Relaxed structures from a DFT study of C on Si's site next to Hf on Si's site in SiO2 (P3221)

They can include metastable forms, forms that only their symmetry keeps from distorting, and reference structures, such as a clean host or a free molecule. Many lattices were held, and may come from another functional. Learned potentials proposed many of the starting structures, and made any amorphous part.

A supercell with the defect (1 C, 1 Hf, 48 O and 22 Si atoms, charge +1, net moment 1 μB), relaxed in r2SCAN:
72
Lattice="0 -8.5203 -5.416 0 8.5203 -5.416 9.8384 0 -5.416" pbc="T T T"
O 8.136 0.671 -13.834
O 6.263 -1.114 -13.508
O 8.794 3.15 -13.291
Si 7.169 -0.005 -12.737
Si 9.708 4.307 -12.665
Si 9.735 -4.268 -12.642
O 8.743 5.479 -12.117
O 8.769 -3.151 -12.004
O 6.216 1.065 -11.994
O 8.104 -0.667 -11.598
O 3.223 -0.589 -11.49
O 5.694 3.503 -11.159
Si 8.644 -1.997 -10.892
Si 8.683 6.497 -10.868
Si 3.755 -1.965 -10.846
Si 6.228 2.059 -10.713
O 5.24 -1.716 -10.276
O 7.696 -5.948 -10.195
O 2.819 2.446 -10.173
O 7.718 2.237 -10.135
O 7.687 -2.452 -9.687
O 0.32 1.782 -9.681
O 7.766 5.865 -9.677
O 2.792 -2.411 -9.614
O 5.228 1.519 -9.554
Si 1.281 -2.243 -9.071
Si 6.232 -2.151 -9.074
Si 6.296 6.13 -9.074
Si 8.694 -6.479 -9.043
Si 3.785 1.926 -8.967
Si 8.769 1.928 -8.957
O 0.816 -3.627 -8.395
O 5.7 -3.481 -8.351
O 5.694 4.86 -8.319
O 3.196 0.592 -8.248
O 8.353 0.564 -8.211
O 3.629 -5.439 -7.913
O 1.182 -1.077 -7.938
O 6.278 -1.001 -7.94
O 3.844 3.098 -7.857
O 8.796 3.112 -7.859
Si 2.038 0.088 -7.27
Si 7.232 0.043 -7.172
Si 4.726 4.257 -7.168
Hf 4.559 -4.068 -6.947
O 1.159 1.279 -6.682
O 1.383 -7.332 -6.607
O 6.307 1.225 -6.581
O 3.759 5.409 -6.579
O 3.138 -2.632 -6.538
O 0.874 -4.837 -6.058
O 5.651 3.692 -5.979
O 0.763 3.75 -6.015
O 8.001 -0.65 -5.926
O 2.681 -0.589 -5.835
C 2.844 -1.843 -5.611
Si 1.342 -6.247 -5.415
Si 1.276 2.33 -5.441
Si 6.224 2.308 -5.381
O 5.389 -2.22 -5.058
O 2.804 2.421 -4.935
O 0.326 6.729 -4.872
O 0.254 -1.7 -4.807
O 2.688 -2.296 -4.4
O 0.392 1.784 -4.209
O 5.234 1.782 -4.212
Si 3.722 1.97 -3.669
Si 1.198 -2.17 -3.599
O 0.842 -3.613 -3.002
O 3.215 0.567 -3.045
O 1.321 -1.107 -2.423
Si 2.304 0.034 -1.827

A supercell with the defect (1 C, 1 Hf, 48 O and 22 Si atoms, charge +1, net moment 1 μB), relaxed in HSE06:
72
Lattice="0 -8.5203 -5.416 0 8.5203 -5.416 9.8384 0 -5.416" pbc="T T T"
O 8.141 0.676 -13.822
O 6.284 -1.106 -13.454
O 8.79 3.153 -13.303
Si 7.191 0.011 -12.709
Si 9.7 4.301 -12.664
Si 9.754 -4.259 -12.643
O 8.734 5.453 -12.088
O 8.803 -3.139 -11.995
O 6.247 1.09 -11.976
O 8.126 -0.653 -11.579
O 3.234 -0.592 -11.492
O 5.655 3.515 -11.175
Si 3.764 -1.966 -10.851
Si 8.651 -1.993 -10.884
Si 8.686 6.49 -10.857
Si 6.215 2.089 -10.705
O 5.239 -1.709 -10.271
O 7.668 -5.955 -10.184
O 2.796 2.426 -10.159
O 7.687 2.297 -10.101
O 7.677 -2.466 -9.705
O 0.291 1.784 -9.709
O 2.797 -2.421 -9.629
O 5.212 1.533 -9.562
O 7.787 5.9 -9.642
Si 1.29 -2.243 -9.086
Si 6.233 -2.153 -9.081
Si 8.681 -6.477 -9.048
Si 3.777 1.933 -8.961
Si 8.754 1.952 -8.953
Si 6.323 6.159 -9.038
O 0.83 -3.618 -8.396
O 5.69 -3.478 -8.363
O 5.703 4.88 -8.322
O 3.213 0.608 -8.213
O 8.346 0.586 -8.215
O 3.618 -5.459 -7.952
O 1.206 -1.075 -7.963
O 6.298 -1.009 -7.948
O 3.844 3.124 -7.88
O 8.812 3.126 -7.851
Si 2.046 0.079 -7.266
Si 7.242 0.036 -7.179
Si 4.736 4.264 -7.182
Hf 4.536 -4.094 -6.996
O 1.145 1.253 -6.684
O 1.393 -7.344 -6.607
O 6.313 1.205 -6.582
O 3.778 5.412 -6.581
O 3.171 -2.636 -6.531
O 0.896 -4.845 -6.073
O 0.766 3.73 -6.035
O 5.648 3.672 -6.001
O 8.013 -0.665 -5.943
O 2.666 -0.615 -5.835
C 2.843 -1.861 -5.611
Si 1.257 2.31 -5.454
Si 1.334 -6.258 -5.421
Si 6.212 2.293 -5.393
O 5.371 -2.143 -4.986
O 2.782 2.385 -4.949
O 0.336 6.725 -4.884
O 0.243 -1.688 -4.78
O 2.666 -2.323 -4.415
O 0.359 1.79 -4.229
O 5.213 1.759 -4.241
Si 3.708 1.942 -3.694
Si 1.195 -2.173 -3.593
O 0.826 -3.608 -2.995
O 3.216 0.55 -3.048
O 1.339 -1.12 -2.416
Si 2.313 0.024 -1.825

A supercell with the defect (1 C, 1 Hf, 48 O and 22 Si atoms, charge +1, net moment 1 μB), relaxed in PBEsol:
72
Lattice="0 -8.5203 -5.416 0 8.5203 -5.416 9.8384 0 -5.416" pbc="T T T"
O 8.036 0.685 -13.919
O 8.802 3.103 -13.203
Si 7.073 -0.114 -12.901
Si 9.723 -4.286 -12.655
Si 9.703 4.311 -12.628
O 8.713 5.483 -12.108
O 8.69 -3.261 -11.962
O 6.124 0.872 -12.001
O 8.054 -0.784 -11.797
O 3.184 -0.554 -11.493
O 5.951 3.358 -11.387
Si 8.608 -2.026 -10.936
Si 3.734 -1.939 -10.869
Si 6.286 1.912 -10.754
Si 8.661 6.465 -10.817
O 5.229 -1.647 -10.319
O 7.719 -5.822 -10.169
O 7.784 1.989 -10.168
O 2.818 2.447 -10.161
O 7.674 -2.354 -9.668
O 2.79 -2.398 -9.621
O 5.246 1.573 -9.562
O 0.317 1.785 -9.649
O 7.841 5.771 -9.592
Si 6.262 5.982 -9.225
Si 1.278 -2.203 -9.066
Si 6.201 -2.049 -9.083
Si 8.684 -6.452 -9.026
Si 3.79 1.933 -8.953
Si 8.833 1.846 -8.939
O 0.804 -3.588 -8.379
O 5.684 -3.38 -8.347
O 3.263 0.557 -8.25
O 5.785 4.767 -8.274
O 6.145 7.369 -8.344
O 8.443 0.529 -8.084
O 6.229 -0.865 -7.973
O 1.17 -1.018 -7.936
O 8.795 3.101 -7.921
O 3.729 -5.338 -7.756
O 3.83 3.091 -7.82
Si 2.088 0.104 -7.251
Si 4.731 4.265 -7.152
Si 7.228 0.065 -7.104
Hf 4.722 -3.904 -6.796
O 1.284 1.361 -6.665
O 1.319 -7.327 -6.603
O 3.083 -2.631 -6.586
O 3.751 5.453 -6.631
O 6.331 1.287 -6.522
O 0.869 -4.832 -6.056
O 0.772 3.798 -5.957
O 5.593 3.745 -5.886
O 7.896 -0.698 -5.838
O 2.69 -0.591 -5.806
C 2.814 -1.869 -5.627
Si 1.333 -6.242 -5.401
Si 1.345 2.385 -5.389
Si 6.232 2.375 -5.314
O 5.401 -2.642 -5.203
O 0.227 -1.686 -4.868
O 0.326 6.772 -4.882
O 2.852 2.588 -4.821
O 2.645 -2.349 -4.426
O 0.469 1.733 -4.186
O 5.276 1.833 -4.107
Si 1.158 -2.166 -3.634
Si 3.763 2.098 -3.546
O 0.797 -3.608 -3.007
O 3.214 0.662 -3.014
O 1.301 -1.072 -2.476
Si 2.273 0.067 -1.841

A supercell with the defect (1 C, 1 Hf, 48 O and 22 Si atoms, charge +1, net moment 1 μB), relaxed in RPBE:
72
Lattice="0 -8.5203 -5.416 0 8.5203 -5.416 9.8384 0 -5.416" pbc="T T T"
O 8.123 0.644 -13.878
O 6.202 -1.11 -13.534
O 8.732 3.137 -13.256
Si 7.138 -0.007 -12.763
Si 9.712 -4.271 -12.65
Si 9.673 4.304 -12.648
O 8.7 5.495 -12.113
O 8.721 -3.148 -12.025
O 6.172 1.082 -12.032
O 8.08 -0.644 -11.597
O 3.214 -0.541 -11.452
O 5.759 3.538 -11.15
Si 8.642 -1.986 -10.9
Si 3.762 -1.944 -10.849
Si 8.695 6.511 -10.84
Si 6.256 2.064 -10.727
O 5.274 -1.692 -10.308
O 7.728 -5.918 -10.237
O 7.777 2.214 -10.186
O 2.85 2.455 -10.207
O 7.721 -2.448 -9.651
O 2.828 -2.436 -9.593
O 0.349 1.786 -9.643
O 7.843 5.867 -9.594
O 5.271 1.525 -9.534
Si 1.293 -2.244 -9.075
Si 6.233 -2.171 -9.077
Si 6.306 6.132 -9.125
Si 8.691 -6.476 -9.046
Si 3.798 1.92 -8.976
Si 8.779 1.891 -8.953
O 0.8 -3.65 -8.429
O 5.703 -3.548 -8.421
O 5.702 4.825 -8.375
O 3.229 0.559 -8.261
O 8.326 0.508 -8.228
O 3.625 -5.44 -7.851
O 1.168 -1.081 -7.92
O 6.218 -1.053 -7.882
O 3.801 3.101 -7.85
O 8.762 3.082 -7.841
Si 2.061 0.081 -7.258
Si 7.198 0.025 -7.155
Si 4.707 4.272 -7.19
Hf 4.595 -4.039 -6.934
O 1.173 1.291 -6.681
O 1.335 -7.318 -6.626
O 6.258 1.232 -6.596
O 3.739 5.451 -6.625
O 3.113 -2.64 -6.546
O 0.865 -4.802 -6.04
O 5.659 3.739 -5.988
O 0.739 3.766 -5.979
O 7.973 -0.625 -5.873
O 2.728 -0.577 -5.803
C 2.863 -1.852 -5.591
Si 1.343 -6.232 -5.416
Si 1.287 2.337 -5.418
Si 6.228 2.331 -5.387
O 5.36 -2.282 -5.076
O 2.83 2.479 -4.923
O 0.375 6.77 -4.91
O 0.271 -1.677 -4.832
O 2.702 -2.325 -4.375
O 0.434 1.739 -4.167
O 5.26 1.804 -4.183
Si 1.189 -2.183 -3.597
Si 3.73 1.988 -3.639
O 3.222 0.554 -3.052
O 0.818 -3.644 -3.011
O 1.296 -1.122 -2.398
Si 2.287 0.042 -1.824
